Monoclinic Cd3InGa2P3Se3 from first principles

Cd3InGa2P3Se3 was modelled from CdInPSe (R3m; itself a constructed crystal) by replacing 66.7% of the In by Ga in an ordered pattern.

Our DFT code relaxed the cell in HSE06, with our DFT code's soft PAW datasets, plane waves to 420 eV, Gaussian smearing of 0.02 eV, and energies, forces and stresses corrected to twice the k-points along each axis by r2SCAN's change. A copy was also relaxed with r2SCAN (our DFT code) and the machine-learned potential PET-OMAD-S.

Computing times, on virtual CPUs of a shared AMD EPYC server
Method | k-points | One run
HSE06 (our DFT code) | 3×3×3 | 1.8 min on 2 CPUs
r2SCAN (our DFT code) | 4×4×4 | 2.2 min on 1 CPU
rMS-RPBEl (VASP) | 4×4×4 | not given
PET-OMAD-S | n/a | under 1 s on 1 CPU
One run is the wall time to compute the 12-atom cell from scratch, at fixed geometry with those k-points, plus any analysis of its bands, orbitals and charges, which differs between methods. Semilocal runs correct the energies, forces and stresses of HSE06 (our DFT code) for a coarse k-mesh, and a single run's time leaves them out.

The formation energy's elemental references include orthorhombic P.

data_Cd3InGa2P3Se3
_symmetry_space_group_name_H-M 'Cm'
_symmetry_Int_Tables_number 8
_cell_length_a 7.087
_cell_length_b 12.282
_cell_length_c 7.312
_cell_angle_alpha 90
_cell_angle_beta 108.83
_cell_angle_gamma 90
loop_
_atom_site_label
_atom_site_fract_x
_atom_site_fract_y
_atom_site_fract_z
P1 0.3677 0.1757 0.6285
P2 0.8927 0 0.6299
Se1 0.3884 0.335 0.1698
Se2 0.3867 0 0.1478
Cd1 0.9983 0 0.9959
Cd2 0.4989 0.1717 0.9951
Ga1 0.0087 0.1663 0.5273
In1 0.5087 0 0.5266

Property | HSE06 | r2SCAN | PET-OMAD-S
Band gap (eV) | 1.45 | 1.05 | n/a
Formation energy (eV/atom) | −0.547 | −0.556 | −0.403
Volume per atom (Å³) | 25.10 | 24.99 | 24.61
Bulk modulus (GPa) | n/a | n/a | 61
Harmonic-mean electron mass (m_e) | n/a | 0.087 | n/a
Harmonic-mean hole mass (m_e) | n/a | 0.21 | n/a

In HSE06 the gap is direct in this ordered cell. PBEsol in our DFT code disagrees on the band gap, giving 0.58 eV.

At 0 K, HSE06 finds no imaginary vibration at the zone centre.